Relaxed structures from a DFT study of interstitial Fe at the 30° Shockley partial in Si (Fd-3m)

They can include metastable forms and reference structures, such as a clean host or a free molecule. Learned potentials proposed many of the starting structures, and made any amorphous part.

The defect in the perfect supercell (FeSi576, charge +1, net moment 3 μB), relaxed in r2SCAN:
577
Lattice="20.0042 -18.8602 0 20.0042 18.8602 0 0 0 15.3993" pbc="T T T"
Si 20.001 -16.503 0.001
Si 22.224 -15.717 0.001
Si 15.557 -13.359 0
Si 22.216 -13.36 0.005
Si 17.779 -12.573 0.001
Si 24.435 -12.565 0.022
Si 11.113 -10.216 0
Si 17.778 -10.216 0
Si 24.424 -10.209 0.011
Si 13.335 -9.431 0
Si 20 -9.429 0.001
Si 26.636 -9.403 0.027
Si 13.335 -7.074 0
Si 20 -7.072 0.001
Si 26.657 -7.049 0.011
Si 8.891 -6.288 0
Si 15.557 -6.288 0.001
Si 22.222 -6.283 0.003
Si 28.882 -6.274 0.022
Si 8.891 -3.93 0
Si 15.559 -3.931 0
Si 22.225 -3.926 0.001
Si 28.892 -3.917 0.005
Si 35.565 -3.925 0
Si 4.445 -3.146 0
Si 11.114 -3.147 -0.001
Si 17.781 -3.144 0
Si 24.447 -3.14 0.001
Si 31.118 -3.139 0.002
Si 4.442 -0.788 0
Si 11.116 -0.789 -0.001
Si 17.783 -0.787 -0.001
Si 24.449 -0.783 0
Si 31.117 -0.782 0.001
Si 37.785 -0.785 0
Si 0 0 0
Si 6.667 -0.006 0
Si 13.338 -0.005 0
Si 20.005 0 0
Si 26.671 0.003 0.001
Si 33.34 0.002 0
Si 6.66 2.352 0.001
Si 13.344 2.352 -0.001
Si 20.006 2.357 -0.001
Si 26.672 2.36 0
Si 33.34 2.359 0
Si 22.228 3.144 0
Si 28.895 3.145 0
Si 35.562 3.144 0
Si 15.566 5.495 -0.001
Si 22.229 5.501 0
Si 28.895 5.502 0
Si 11.194 6.231 0.002
Si 17.787 6.286 0
Si 24.451 6.288 0
Si 31.117 6.287 0
Si 17.785 8.643 -0.001
Si 24.451 8.645 0
Si 20.008 9.431 -0.001
Si 26.673 9.43 0
Si 13.341 11.799 0.001
Si 20.005 11.788 0
Si 26.672 11.787 0
Si 15.566 12.578 0
Si 22.228 12.573 0
Si 22.226 14.931 0
Si 17.784 15.718 0
Si 8.853 5.442 0.065
Si 11.157 8.7 0.066
Si 18.891 -15.717 1.926
Si 18.887 -13.36 1.927
Si 25.54 -13.365 1.942
Si 14.446 -12.573 1.925
Si 21.107 -12.572 1.93
Si 14.446 -10.216 1.925
Si 21.104 -10.215 1.93
Si 27.781 -10.213 1.928
Si 10.002 -9.43 1.925
Si 16.668 -9.43 1.926
Si 23.322 -9.424 1.937
Si 10.002 -7.073 1.925
Si 16.668 -7.073 1.926
Si 23.33 -7.067 1.93
Si 30.005 -7.05 1.942
Si 12.224 -6.289 1.925
Si 18.89 -6.286 1.926
Si 25.549 -6.274 1.937
Si 32.233 -6.281 1.929
Si 5.556 -3.93 1.925
Si 12.225 -3.932 1.924
Si 18.892 -3.929 1.925
Si 25.557 -3.918 1.929
Si 32.231 -3.923 1.926
Si 7.779 -3.146 1.925
Si 14.448 -3.146 1.925
Si 21.114 -3.142 1.926
Si 27.78 -3.135 1.93
Si 34.454 -3.14 1.926
Si 1.109 -0.787 1.925
Si 7.778 -0.789 1.926
Si 14.45 -0.789 1.925
Si 21.116 -0.785 1.925
Si 27.783 -0.779 1.927
Si 34.452 -0.783 1.925
Si 3.333 -0.003 1.926
Si 10.002 -0.009 1.924
Si 16.672 -0.003 1.924
Si 23.338 0.002 1.926
Si 30.006 0.003 1.926
Si 36.675 0.001 1.925
Si 10.006 2.349 1.93
Si 3.33 2.355 1.926
Si 16.674 2.355 1.924
Si 23.339 2.359 1.925
Si 30.006 2.36 1.925
Si 36.673 2.358 1.925
Si 5.554 3.139 1.929
Si 12.229 3.132 1.925
Si 18.896 3.143 1.924
Si 25.561 3.145 1.925
Si 32.229 3.145 1.925
Si 18.897 5.5 1.924
Si 25.562 5.502 1.925
Si 32.228 5.502 1.925
Si 14.458 6.287 1.924
Si 21.119 6.287 1.924
Si 27.784 6.287 1.925
Si 14.455 8.644 1.929
Si 21.118 8.644 1.924
Si 27.784 8.644 1.925
Si 16.678 9.433 1.924
Si 23.34 9.431 1.924
Si 16.673 11.79 1.926
Si 23.339 11.788 1.925
Si 18.896 12.575 1.925
Si 25.561 12.573 1.925
Si 18.893 14.932 1.925
Si 21.116 15.716 1.925
Si 30.001 -9.404 1.965
Si 12.235 5.492 1.968
Si 7.754 6.284 1.964
Si 11.113 -10.216 3.85
Si 13.335 -9.431 3.85
Si 13.335 -7.074 3.85
Si 8.89 -6.288 3.85
Si 8.891 -3.931 3.85
Si 15.559 -3.931 3.85
Si 11.114 -3.148 3.849
Si 17.781 -3.144 3.85
Si 11.116 -0.791 3.85
Si 17.783 -0.787 3.849
Si 37.785 -0.785 3.85
Si 13.338 -0.005 3.849
Si 20.005 0 3.85
Si 20.006 2.357 3.849
Si 33.34 2.359 3.85
Si 15.563 3.141 3.848
Si 22.228 3.144 3.85
Si 22.229 5.501 3.849
Si 28.895 5.502 3.85
Si 17.787 6.287 3.849
Si 24.451 6.287 3.85
Si 31.117 6.287 3.85
Si 17.787 8.644 3.849
Si 24.451 8.644 3.849
Si 13.341 9.436 3.85
Si 20.009 9.431 3.849
Si 26.673 9.43 3.85
Si 20.006 11.788 3.85
Si 26.672 11.787 3.85
Si 22.228 12.574 3.85
Si 22.227 14.931 3.85
Si 17.783 15.718 3.85
Si 20.002 -16.503 3.85
Si 22.224 -15.718 3.851
Si 15.556 -13.359 3.851
Si 22.216 -13.361 3.855
Si 17.777 -12.573 3.852
Si 24.436 -12.572 3.864
Si 17.776 -10.216 3.852
Si 24.443 -10.215 3.854
Si 19.997 -9.428 3.854
Si 26.665 -9.425 3.855
Si 20 -7.071 3.852
Si 26.669 -7.067 3.854
Si 15.557 -6.288 3.85
Si 22.221 -6.283 3.855
Si 28.889 -6.274 3.864
Si 22.224 -3.926 3.852
Si 28.893 -3.918 3.855
Si 35.564 -3.926 3.85
Si 4.445 -3.145 3.85
Si 24.446 -3.137 3.854
Si 31.118 -3.139 3.851
Si 4.444 -0.788 3.85
Si 24.449 -0.781 3.852
Si 31.118 -0.782 3.85
Si -0.001 0 3.85
Si 6.667 -0.004 3.851
Si 26.671 0.004 3.852
Si 33.341 0.002 3.85
Si 6.665 2.353 3.853
Si 13.342 2.352 3.852
Si 26.672 2.361 3.85
Si 8.887 3.137 3.85
Si 28.895 3.145 3.85
Si 35.562 3.144 3.85
Si 8.887 5.494 3.869
Si 15.566 5.498 3.85
Si 11.103 6.295 3.869
Si 11.119 8.651 3.87
Si 13.339 11.793 3.853
Si 15.562 12.577 3.851
Si 18.891 -15.717 5.775
Si 18.887 -13.36 5.777
Si 25.555 -13.362 5.782
Si 14.445 -12.573 5.775
Si 21.108 -12.573 5.779
Si 14.445 -10.216 5.775
Si 21.111 -10.216 5.777
Si 27.784 -10.215 5.774
Si 10.002 -9.43 5.775
Si 16.666 -9.43 5.776
Si 23.333 -9.427 5.779
Si 30.003 -9.422 5.783
Si 10.002 -7.073 5.775
Si 16.668 -7.073 5.776
Si 23.335 -7.07 5.778
Si 30.007 -7.065 5.782
Si 12.224 -6.289 5.774
Si 18.89 -6.286 5.777
Si 25.557 -6.283 5.778
Si 32.23 -6.281 5.776
Si 5.556 -3.931 5.775
Si 12.226 -3.933 5.774
Si 18.892 -3.929 5.775
Si 25.56 -3.925 5.777
Si 32.23 -3.924 5.775
Si 7.779 -3.146 5.775
Si 14.448 -3.146 5.774
Si 21.114 -3.142 5.776
Si 27.781 -3.136 5.779
Si 34.453 -3.14 5.775
Si 1.11 -0.786 5.775
Si 7.779 -0.789 5.775
Si 14.45 -0.789 5.774
Si 21.116 -0.785 5.775
Si 27.783 -0.78 5.777
Si 34.452 -0.783 5.775
Si 3.333 -0.002 5.775
Si 10.002 -0.006 5.773
Si 16.672 -0.002 5.774
Si 23.337 0.003 5.776
Si 30.006 0.003 5.775
Si 36.674 0.001 5.775
Si 3.331 2.356 5.775
Si 10.005 2.351 5.771
Si 16.674 2.355 5.773
Si 23.339 2.36 5.775
Si 30.006 2.36 5.775
Si 36.673 2.358 5.775
Si 5.553 3.141 5.777
Si 12.226 3.14 5.773
Si 18.895 3.143 5.774
Si 25.561 3.145 5.775
Si 32.229 3.145 5.775
Si 12.23 5.497 5.78
Si 18.896 5.5 5.774
Si 25.562 5.502 5.774
Si 32.227 5.502 5.775
Si 7.771 6.288 5.782
Si 14.452 6.287 5.772
Si 21.118 6.287 5.774
Si 27.785 6.287 5.775
Si 14.455 8.644 5.771
Si 21.119 8.644 5.773
Si 27.784 8.644 5.775
Si 16.676 9.432 5.773
Si 23.341 9.43 5.774
Si 16.673 11.789 5.774
Si 23.339 11.788 5.775
Si 18.895 12.575 5.774
Si 25.561 12.573 5.775
Si 18.894 14.932 5.775
Si 21.116 15.717 5.775
Si 20.002 -16.503 7.7
Si 22.224 -15.718 7.7
Si 15.556 -13.359 7.701
Si 22.221 -13.361 7.702
Si 17.778 -12.573 7.701
Si 24.442 -12.573 7.703
Si 11.112 -10.216 7.7
Si 17.778 -10.216 7.701
Si 24.446 -10.216 7.702
Si 13.334 -9.431 7.7
Si 20 -9.429 7.7
Si 26.667 -9.426 7.694
Si 13.335 -7.074 7.7
Si 20.001 -7.072 7.701
Si 26.672 -7.069 7.702
Si 8.89 -6.288 7.7
Si 15.557 -6.288 7.7
Si 22.223 -6.284 7.701
Si 28.892 -6.279 7.703
Si 8.891 -3.931 7.7
Si 15.559 -3.932 7.699
Si 22.225 -3.927 7.701
Si 28.895 -3.922 7.702
Si 35.565 -3.927 7.699
Si 4.445 -3.145 7.7
Si 11.114 -3.149 7.698
Si 17.781 -3.144 7.699
Si 24.447 -3.14 7.7
Si 31.118 -3.139 7.7
Si 4.444 -0.788 7.699
Si 11.116 -0.793 7.696
Si 17.784 -0.788 7.698
Si 24.449 -0.783 7.7
Si 31.118 -0.782 7.7
Si 37.785 -0.785 7.7
Si -0.001 0 7.7
Si 6.667 -0.004 7.699
Si 13.337 -0.004 7.698
Si 20.005 0 7.699
Si 26.671 0.004 7.701
Si 33.341 0.002 7.7
Si 6.667 2.353 7.698
Si 13.34 2.354 7.696
Si 20.007 2.357 7.698
Si 26.672 2.36 7.7
Si 33.34 2.359 7.7
Si 8.89 3.137 7.693
Si 15.562 3.141 7.696
Si 22.229 3.145 7.699
Si 28.895 3.145 7.7
Si 35.562 3.144 7.7
Si 8.895 5.494 7.691
Si 15.563 5.498 7.695
Si 22.23 5.502 7.698
Si 28.895 5.502 7.7
Si 11.115 6.287 7.7
Si 17.785 6.287 7.698
Si 24.452 6.288 7.699
Si 31.117 6.287 7.7
Si 11.122 8.644 7.692
Si 17.789 8.644 7.696
Si 24.451 8.645 7.699
Si 13.343 9.434 7.692
Si 20.01 9.431 7.698
Si 26.673 9.43 7.7
Si 13.34 11.791 7.698
Si 20.006 11.788 7.699
Si 26.672 11.787 7.7
Si 15.562 12.576 7.699
Si 22.228 12.574 7.7
Si 22.227 14.931 7.7
Si 17.783 15.718 7.699
Si 18.891 -15.717 9.625
Si 18.888 -13.36 9.626
Si 25.557 -13.364 9.624
Si 14.446 -12.573 9.625
Si 21.11 -12.573 9.625
Si 14.446 -10.216 9.625
Si 21.11 -10.216 9.626
Si 27.795 -10.223 9.605
Si 10.001 -9.431 9.625
Si 16.668 -9.43 9.625
Si 23.331 -9.427 9.623
Si 10.001 -7.073 9.625
Si 16.668 -7.073 9.625
Si 23.334 -7.07 9.627
Si 30.01 -7.066 9.624
Si 12.224 -6.289 9.624
Si 18.89 -6.286 9.625
Si 25.556 -6.281 9.623
Si 32.232 -6.281 9.621
Si 5.556 -3.931 9.624
Si 12.226 -3.933 9.623
Si 18.892 -3.929 9.625
Si 25.559 -3.923 9.626
Si 32.23 -3.924 9.623
Si 7.779 -3.146 9.624
Si 14.448 -3.148 9.623
Si 21.114 -3.142 9.625
Si 27.782 -3.138 9.625
Si 34.453 -3.14 9.624
Si 1.11 -0.786 9.624
Si 7.779 -0.789 9.623
Si 14.451 -0.792 9.62
Si 21.116 -0.785 9.624
Si 27.783 -0.781 9.626
Si 34.452 -0.783 9.624
Si 3.333 -0.002 9.624
Si 10.004 -0.011 9.619
Si 16.673 -0.003 9.622
Si 23.338 0.002 9.625
Si 30.006 0.003 9.625
Si 36.675 0.001 9.624
Si 10.008 2.345 9.611
Si 3.331 2.355 9.624
Si 16.676 2.354 9.619
Si 23.339 2.359 9.624
Si 30.006 2.36 9.625
Si 36.673 2.358 9.625
Si 5.554 3.14 9.622
Si 12.228 3.138 9.62
Si 18.897 3.143 9.622
Si 25.561 3.145 9.625
Si 32.229 3.145 9.625
Si 12.232 5.496 9.62
Si 18.9 5.5 9.62
Si 25.561 5.502 9.625
Si 32.228 5.502 9.625
Si 7.774 6.281 9.604
Si 14.454 6.286 9.62
Si 21.121 6.288 9.623
Si 27.784 6.287 9.625
Si 14.461 8.644 9.61
Si 21.119 8.645 9.623
Si 27.784 8.644 9.625
Si 10.007 9.438 9.604
Si 16.681 9.433 9.62
Si 23.341 9.431 9.624
Si 16.673 11.79 9.623
Si 23.339 11.788 9.624
Si 18.896 12.575 9.624
Si 25.561 12.573 9.625
Si 18.894 14.932 9.624
Si 21.116 15.717 9.624
Si 20.001 -16.503 11.55
Si 22.224 -15.718 11.549
Si 24.441 -12.572 11.545
Si 11.113 -10.216 11.55
Si 24.439 -10.216 11.549
Si 13.335 -9.431 11.55
Si 26.662 -9.422 11.505
Si 13.335 -7.074 11.55
Si 26.669 -7.061 11.549
Si 8.89 -6.288 11.55
Si 28.892 -6.278 11.545
Si 8.89 -3.931 11.549
Si 15.559 -3.931 11.549
Si 35.565 -3.926 11.548
Si 4.445 -3.145 11.549
Si 11.114 -3.149 11.548
Si 17.781 -3.144 11.549
Si 24.447 -3.139 11.55
Si 31.119 -3.139 11.548
Si 4.443 -0.788 11.549
Si 11.117 -0.792 11.544
Si 17.783 -0.787 11.548
Si 24.449 -0.782 11.55
Si 31.118 -0.782 11.55
Si 37.785 -0.785 11.549
Si 0 0 11.549
Si 6.666 -0.004 11.549
Si 13.341 -0.01 11.545
Si 20.005 0 11.549
Si 33.341 0.002 11.549
Si 13.347 2.345 11.537
Si 6.664 2.354 11.545
Si 20.006 2.357 11.548
Si 33.34 2.359 11.55
Si 8.892 3.122 11.532
Si 15.567 3.138 11.544
Si 22.228 3.144 11.549
Si 28.895 3.145 11.55
Si 35.562 3.144 11.55
Si 8.897 5.476 11.509
Si 15.575 5.494 11.536
Si 22.228 5.501 11.549
Si 28.895 5.502 11.55
Si 11.117 6.285 11.546
Si 17.793 6.286 11.545
Si 24.451 6.288 11.55
Si 31.117 6.287 11.55
Si 11.139 8.648 11.509
Si 17.789 8.644 11.544
Si 24.451 8.645 11.549
Si 13.357 9.437 11.532
Si 20.01 9.431 11.548
Si 26.673 9.43 11.55
Si 13.339 11.794 11.545
Si 20.006 11.788 11.549
Si 26.672 11.787 11.55
Si 15.563 12.577 11.548
Si 22.229 12.574 11.549
Si 22.227 14.931 11.549
Si 17.783 15.718 11.549
Si 15.557 -13.359 11.55
Si 22.219 -13.361 11.55
Si 17.779 -12.573 11.55
Si 17.778 -10.216 11.55
Si 20 -9.429 11.55
Si 20.001 -7.072 11.55
Si 15.557 -6.288 11.55
Si 22.222 -6.284 11.55
Si 22.225 -3.927 11.55
Si 28.894 -3.92 11.55
Si 26.671 0.003 11.55
Si 26.672 2.36 11.55
Si 30.044 -9.369 13.409
Si 12.263 5.476 13.447
Si 7.737 6.232 13.408
Si 18.892 -15.716 13.475
Si 18.889 -13.359 13.475
Si 25.516 -13.365 13.491
Si 14.446 -12.573 13.475
Si 21.111 -12.572 13.476
Si 14.446 -10.216 13.475
Si 21.11 -10.215 13.475
Si 27.705 -10.158 13.472
Si 10.002 -9.43 13.475
Si 16.668 -9.43 13.475
Si 23.331 -9.425 13.475
Si 10.002 -7.073 13.475
Si 16.668 -7.073 13.475
Si 23.332 -7.068 13.476
Si 29.998 -7.026 13.491
Si 12.224 -6.288 13.475
Si 18.89 -6.286 13.475
Si 25.553 -6.281 13.475
Si 32.237 -6.278 13.473
Si 5.556 -3.93 13.474
Si 12.225 -3.931 13.474
Si 18.892 -3.929 13.475
Si 25.559 -3.923 13.475
Si 32.23 -3.92 13.474
Si 7.779 -3.146 13.474
Si 14.448 -3.146 13.475
Si 21.114 -3.142 13.475
Si 27.781 -3.139 13.476
Si 34.455 -3.14 13.474
Si 1.109 -0.787 13.474
Si 7.779 -0.788 13.473
Si 14.45 -0.789 13.473
Si 21.116 -0.785 13.474
Si 27.783 -0.782 13.475
Si 34.452 -0.783 13.474
Si 3.333 -0.003 13.474
Si 10.005 -0.011 13.47
Si 16.672 -0.003 13.473
Si 23.337 0.002 13.475
Si 30.006 0.002 13.475
Si 36.675 0.001 13.474
Si 10.015 2.347 13.453
Si 3.328 2.354 13.475
Si 16.675 2.354 13.472
Si 23.339 2.359 13.474
Si 30.006 2.36 13.475
Si 36.673 2.358 13.475
Si 5.553 3.135 13.473
Si 12.24 3.122 13.464
Si 18.896 3.143 13.473
Si 25.561 3.145 13.475
Si 32.228 3.144 13.475
Si 18.896 5.5 13.473
Si 25.561 5.502 13.474
Si 32.228 5.502 13.475
Si 14.475 6.28 13.462
Si 21.118 6.287 13.474
Si 27.784 6.288 13.475
Si 14.463 8.636 13.452
Si 21.118 8.644 13.474
Si 27.784 8.645 13.475
Si 16.682 9.432 13.47
Si 23.34 9.431 13.474
Si 16.673 11.789 13.472
Si 23.339 11.788 13.474
Si 18.896 12.575 13.474
Si 25.562 12.573 13.475
Si 18.893 14.932 13.474
Si 21.116 15.716 13.474
Fe 9.45 7.464 14.435
Si 8.899 3.099 15.384
Si 15.565 3.139 15.397
Si 13.381 9.438 15.382
